Relaxed structures: P63mc AlN(11-20) on I-42d CuBS2(101)

2 cells of AlN(11-20) on 2 of CuBS2(101), with [0001] along [010]; the film is strained by +0.1% and −4.2% in the plane and +1.7% along its normal. The learned potential PET-MAD placed the film on the substrate, for up to three pairs of terminations. DFT then relaxed up to 6 Å on each side of the interface, with the rest of the substrate held and the rest of the film rigid, and the same atoms of each slab alone.

The interface (48 Al, 20 B, 20 Cu, 48 N and 40 S atoms), relaxed in r2SCAN+rVV10:
176
Lattice="4.9743 0 0 0 10.2938 0 0 0 53.76" pbc="T T F"
S 1.211 3.147 7.072
S 3.699 8.294 7.072
S 3.466 1.064 7.702
S 0.979 6.211 7.702
B 0.268 4.503 7.889
B 2.755 9.65 7.889
B 2.464 2.561 8.377
B 4.951 7.708 8.377
S 3.653 4.152 8.72
S 1.166 9.299 8.72
Cu 4.912 0.728 9.447
Cu 2.424 5.875 9.447
S 1.515 2.241 10.035
S 4.003 7.388 10.035
Cu 0.007 3.855 10.529
Cu 2.494 9.002 10.529
S 3.728 0.425 11.342
S 1.241 5.572 11.342
B 2.484 1.873 11.661
B 4.971 7.02 11.661
S 3.468 3.468 12.197
S 0.981 8.615 12.197
B 2.487 5.055 12.741
B 0 10.202 12.741
S 1.244 1.368 13.055
S 3.731 6.515 13.055
Cu 0 3.083 13.83
Cu 2.487 8.229 13.83
S 1.507 4.67 14.374
S 3.994 9.817 14.374
Cu 2.487 1.11 14.918
Cu 0 6.257 14.918
S 3.731 2.824 15.693
S 1.244 7.971 15.693
B 2.487 4.284 16.007
B 0 9.431 16.007
S 0.981 0.725 16.551
S 3.468 5.872 16.551
B 0 2.312 17.096
B 2.487 7.459 17.096
S 1.244 3.772 17.41
S 3.731 8.919 17.41
Cu 2.487 0.339 18.185
Cu 0 5.486 18.185
S 3.994 1.927 18.729
S 1.507 7.073 18.729
Cu 2.487 3.514 19.273
Cu 0 8.661 19.273
S 1.244 0.081 20.048
S 3.731 5.228 20.048
B 0 1.541 20.362
B 2.487 6.688 20.362
S 0.981 3.128 20.906
S 3.468 8.275 20.906
B 0 4.716 21.451
B 2.487 9.863 21.451
S 3.731 1.029 21.765
S 1.244 6.176 21.765
Cu 2.487 2.743 22.54
Cu 0 7.89 22.54
S 3.992 4.341 23.063
S 1.504 9.47 23.104
Cu 2.449 5.88 23.639
Cu 4.892 0.701 23.674
S 1.189 2.444 24.311
S 3.715 7.592 24.376
B 4.96 3.902 24.686
B 2.476 9.052 24.742
S 3.408 0.361 25.337
S 1.026 5.443 25.31
B 2.404 2.082 25.729
B 4.89 6.941 25.776
S 3.657 3.476 26.012
S 1.181 8.538 26.153
Cu 0.101 0.182 26.793
S 3.927 6.443 27.324
S 1.625 1.727 27.438
Cu 1.82 5.574 27.517
Cu 2.747 8.258 27.673
Cu 4.614 2.597 27.911
N 1.142 5.158 29.314
Al 4.275 5.183 29.324
Al 1.762 3.424 29.374
N 3.609 3.457 29.358
N 3.374 8.738 29.453
N 0.861 0.107 29.582
Al 4.07 0.114 29.552
Al 1.566 8.798 29.633
Al 1.679 6.017 30.882
N 3.567 6.028 30.869
Al 4.087 7.799 30.925
Al 1.584 0.954 31.029
N 3.455 0.974 31.039
N 1.06 2.711 30.969
Al 4.153 2.696 30.965
N 0.993 7.754 30.993
Al 1.663 3.516 32.547
N 3.547 3.504 32.545
N 1.066 5.269 32.512
Al 4.152 5.255 32.511
N 3.504 8.611 32.528
N 1.012 0.095 32.59
Al 4.101 0.087 32.568
Al 1.613 8.626 32.565
Al 1.634 0.933 34.138
N 3.518 0.915 34.133
N 1.044 2.694 34.117
Al 4.129 2.676 34.12
N 3.533 6.049 34.104
Al 1.643 6.065 34.111
N 1.031 7.82 34.134
Al 4.119 7.808 34.121
N 1.039 0.111 35.701
Al 4.126 0.093 35.701
Al 1.638 3.502 35.701
N 3.525 3.483 35.701
Al 4.126 5.24 35.701
N 1.039 5.258 35.701
Al 1.638 8.648 35.701
N 3.525 8.63 35.701
Al 1.638 0.928 37.278
N 3.525 0.91 37.278
N 1.039 2.685 37.278
Al 4.126 2.666 37.278
Al 1.638 6.075 37.278
N 3.525 6.056 37.278
N 1.039 7.832 37.278
Al 4.126 7.813 37.278
N 1.039 0.111 38.855
Al 4.126 0.093 38.855
Al 1.638 3.502 38.854
N 3.525 3.483 38.854
Al 4.126 5.24 38.855
N 1.039 5.258 38.855
Al 1.638 8.648 38.854
N 3.525 8.63 38.854
Al 1.638 0.928 40.431
N 3.525 0.91 40.431
N 1.039 2.685 40.431
Al 4.126 2.666 40.431
Al 1.638 6.075 40.431
N 3.525 6.056 40.431
N 1.039 7.832 40.431
Al 4.126 7.813 40.431
N 1.036 0.112 42.003
Al 4.126 0.091 42.003
Al 1.639 3.504 42.003
N 3.523 3.483 42.003
Al 4.126 5.238 42.003
N 1.036 5.259 42.003
N 3.523 8.63 42.003
Al 1.639 8.651 42.003
Al 1.639 0.935 43.563
N 3.527 0.9 43.584
N 1.04 2.694 43.584
Al 4.127 2.66 43.563
N 3.527 6.047 43.584
Al 1.639 6.082 43.563
N 1.04 7.841 43.584
Al 4.127 7.806 43.563
N 1.026 0.115 45.153
Al 4.115 0.081 45.192
Al 1.627 3.515 45.191
N 3.513 3.481 45.151
Al 4.115 5.228 45.192
N 1.026 5.262 45.153
N 3.513 8.628 45.151
Al 1.627 8.662 45.191
Al 1.731 1.072 46.559
Al 4.219 2.523 46.558
Al 1.731 6.219 46.559
Al 4.219 7.67 46.558
N 3.493 0.898 46.73
N 1.007 2.697 46.729
N 3.493 6.045 46.73
N 1.007 7.844 46.729

The strained slab of P63mc AlN(11-20) alone (48 Al and 48 N atoms), relaxed in r2SCAN+rVV10:
96
Lattice="4.9743 0 0 0 10.2938 0 0 0 30.72" pbc="T T F"
N 0.997 0.12 6.676
N 3.484 3.462 6.676
N 0.997 5.267 6.676
N 3.484 8.609 6.676
Al 1.718 3.636 6.846
Al 4.205 5.093 6.846
Al 1.718 8.783 6.846
Al 4.205 10.24 6.846
Al 1.613 0.935 8.221
Al 4.1 2.646 8.221
Al 1.613 6.082 8.221
Al 4.1 7.793 8.221
N 3.5 0.897 8.263
N 1.013 2.684 8.263
N 3.5 6.044 8.263
N 1.012 7.831 8.263
N 1.026 0.116 9.835
N 3.513 3.465 9.835
N 1.026 5.263 9.835
N 3.513 8.611 9.835
Al 4.111 0.08 9.85
Al 1.624 3.501 9.85
Al 4.112 5.227 9.85
Al 1.624 8.648 9.85
Al 1.623 0.922 11.416
N 3.51 0.9 11.42
N 1.023 2.681 11.42
Al 4.11 2.659 11.416
N 3.51 6.046 11.42
Al 1.623 6.069 11.416
N 1.023 7.828 11.42
Al 4.11 7.805 11.416
N 1.025 0.104 12.996
Al 4.112 0.086 12.996
Al 1.625 3.495 12.996
N 3.511 3.476 12.996
Al 4.112 5.233 12.996
N 1.025 5.251 12.996
Al 1.625 8.641 12.996
N 3.511 8.623 12.996
Al 1.625 0.921 14.573
N 3.511 0.903 14.572
N 1.025 2.678 14.573
Al 4.112 2.659 14.573
N 3.511 6.05 14.572
Al 1.625 6.068 14.573
N 1.025 7.825 14.573
Al 4.112 7.806 14.573
N 1.025 0.104 16.15
Al 4.112 0.086 16.15
Al 1.625 3.495 16.149
N 3.511 3.476 16.149
Al 4.112 5.233 16.15
N 1.025 5.251 16.15
Al 1.625 8.641 16.149
N 3.511 8.623 16.149
Al 1.625 0.921 17.726
N 3.511 0.903 17.726
N 1.025 2.678 17.727
Al 4.112 2.659 17.727
N 3.511 6.05 17.726
Al 1.625 6.068 17.726
N 1.025 7.825 17.727
Al 4.112 7.806 17.727
N 1.023 0.105 19.298
Al 4.112 0.084 19.298
Al 1.625 3.497 19.298
N 3.51 3.476 19.298
Al 4.112 5.231 19.298
N 1.023 5.252 19.298
Al 1.625 8.644 19.298
N 3.51 8.623 19.298
Al 1.625 0.928 20.858
N 3.513 0.893 20.878
N 1.027 2.687 20.879
Al 4.114 2.653 20.858
N 3.513 6.04 20.878
Al 1.625 6.075 20.858
N 1.027 7.834 20.879
Al 4.114 7.8 20.858
N 1.013 0.108 22.448
N 3.5 3.474 22.447
N 1.013 5.255 22.448
N 3.5 8.621 22.447
Al 4.102 0.074 22.487
Al 1.614 3.508 22.486
Al 4.102 5.221 22.487
Al 1.614 8.655 22.486
Al 1.717 1.065 23.854
Al 4.205 2.516 23.853
Al 1.717 6.212 23.854
Al 4.205 7.663 23.853
N 3.48 0.891 24.025
N 0.993 2.69 24.024
N 3.48 6.038 24.025
N 0.993 7.837 24.024

The interface (48 Al, 20 B, 20 Cu, 48 N and 40 S atoms), relaxed in r2SCAN+rVV10:
176
Lattice="4.9743 0 0 0 10.2938 0 0 0 53.76" pbc="T T F"
S 4.327 5.088 7.073
S 1.839 10.235 7.073
Cu 2.574 3.954 7.224
Cu 0.087 9.101 7.224
Cu 0.241 1.209 8.045
Cu 2.728 6.356 8.045
S 1.191 3.138 8.594
S 3.678 8.284 8.594
B 4.929 4.648 8.839
B 2.442 9.795 8.839
S 3.47 1.075 9.411
S 0.982 6.222 9.411
B 2.497 2.661 9.971
B 0.01 7.808 9.971
S 3.721 4.126 10.282
S 1.234 9.273 10.282
Cu 4.962 0.695 11.053
Cu 2.475 5.842 11.053
S 1.515 2.265 11.597
S 4.002 7.412 11.597
Cu 0 3.853 12.141
Cu 2.487 9 12.141
S 3.731 0.42 12.915
S 1.244 5.567 12.915
B 2.487 1.881 13.23
B 0 7.027 13.23
S 3.468 3.468 13.774
S 0.981 8.615 13.774
B 2.487 5.055 14.318
B 0 10.202 14.318
S 1.244 1.368 14.633
S 3.731 6.515 14.633
Cu 0 3.083 15.407
Cu 2.487 8.229 15.407
S 1.507 4.67 15.951
S 3.994 9.817 15.951
Cu 2.487 1.11 16.496
Cu 0 6.257 16.496
S 3.731 2.824 17.27
S 1.244 7.971 17.27
B 2.487 4.284 17.585
B 0 9.431 17.585
S 0.981 0.725 18.129
S 3.468 5.872 18.129
B 0 2.312 18.673
B 2.487 7.459 18.673
S 1.244 3.772 18.988
S 3.731 8.919 18.988
Cu 2.487 0.339 19.762
Cu 0 5.486 19.762
S 3.994 1.927 20.306
S 1.507 7.073 20.306
Cu 2.487 3.514 20.851
Cu 0 8.661 20.851
S 1.244 0.081 21.625
S 3.731 5.228 21.625
B 0 1.541 21.94
B 2.487 6.688 21.94
S 0.981 3.128 22.484
S 3.468 8.275 22.484
B 4.966 4.74 23.036
B 2.484 9.855 23.002
S 3.691 1.051 23.295
S 1.256 6.17 23.396
Cu 2.436 2.753 24.191
Cu 4.912 7.846 24.218
S 3.927 4.419 24.618
S 1.549 9.413 24.627
Cu 0.019 0.618 25.007
Cu 2.429 6.008 25.474
S 0.981 2.4 25.864
S 3.821 7.762 26.22
B 2.6 9.266 26.229
B 4.87 4.013 26.282
B 2.625 2.13 26.516
S 3.545 0.533 26.691
S 0.79 5.459 26.991
S 3.329 3.586 27.344
B 0.036 7.875 27.808
S 1.523 8.937 27.768
N 4.774 7.588 29.193
Al 0.634 5.769 29.343
Al 2.927 7.585 29.442
N 2.568 0.835 29.48
N 0.116 2.545 29.472
Al 3.292 2.478 29.529
N 2.408 5.914 29.484
Al 0.797 0.916 29.569
N 4.968 5.109 30.949
Al 0.588 8.467 30.927
N 0.035 10.205 30.946
Al 0.671 3.354 30.989
N 2.549 3.356 31.011
Al 3.086 5.107 30.97
N 2.469 8.49 30.963
Al 3.123 10.25 30.952
Al 0.616 5.91 32.534
N 0 7.67 32.505
Al 3.083 7.651 32.548
N 2.531 0.74 32.565
Al 0.644 0.756 32.554
N 0.05 2.518 32.569
Al 3.135 2.506 32.566
N 2.496 5.901 32.574
Al 0.634 3.339 34.136
N 2.518 3.319 34.139
N 0.024 5.102 34.121
Al 3.11 5.077 34.132
Al 0.617 8.476 34.116
N 2.506 8.462 34.127
N 0.027 10.233 34.126
Al 3.114 10.221 34.133
N 2.512 0.743 35.707
Al 0.625 0.761 35.708
N 0.026 2.518 35.708
Al 3.113 2.5 35.708
Al 0.625 5.908 35.708
N 2.512 5.89 35.707
Al 3.113 7.647 35.708
N 0.026 7.665 35.708
Al 0.625 3.335 37.284
N 2.512 3.317 37.284
N 0.026 5.092 37.284
Al 3.113 5.073 37.284
Al 0.625 8.482 37.284
N 2.512 8.463 37.284
N 0.026 10.239 37.284
Al 3.113 10.22 37.284
N 2.512 0.743 38.861
Al 0.625 0.761 38.861
N 0.026 2.518 38.861
Al 3.113 2.5 38.861
Al 0.625 5.908 38.861
N 2.512 5.89 38.861
Al 3.113 7.647 38.861
N 0.026 7.665 38.861
Al 0.625 3.335 40.438
N 2.512 3.317 40.438
N 0.026 5.092 40.438
Al 3.113 5.073 40.438
Al 0.625 8.482 40.438
N 2.512 8.463 40.438
N 0.026 10.239 40.438
Al 3.113 10.22 40.438
N 2.51 0.743 42.01
Al 0.625 0.764 42.01
N 0.024 2.519 42.01
Al 3.113 2.498 42.01
Al 0.625 5.911 42.01
N 2.51 5.89 42.01
Al 3.113 7.644 42.01
N 0.024 7.666 42.01
Al 0.626 3.342 43.57
N 2.514 3.307 43.59
N 0.027 5.101 43.59
Al 3.114 5.066 43.57
Al 0.626 8.489 43.57
N 2.514 8.454 43.59
N 0.027 10.248 43.59
Al 3.114 10.213 43.57
N 2.5 0.741 45.158
Al 0.614 0.775 45.198
N 0.013 2.522 45.159
Al 3.102 2.487 45.199
Al 0.614 5.922 45.198
N 2.5 5.888 45.158
Al 3.102 7.634 45.199
N 0.013 7.669 45.159
Al 0.718 3.479 46.566
Al 3.206 4.93 46.564
Al 0.718 8.626 46.566
Al 3.206 10.077 46.564
N 2.48 3.305 46.736
N 4.968 5.104 46.736
N 2.48 8.452 46.736
N 4.968 10.251 46.736
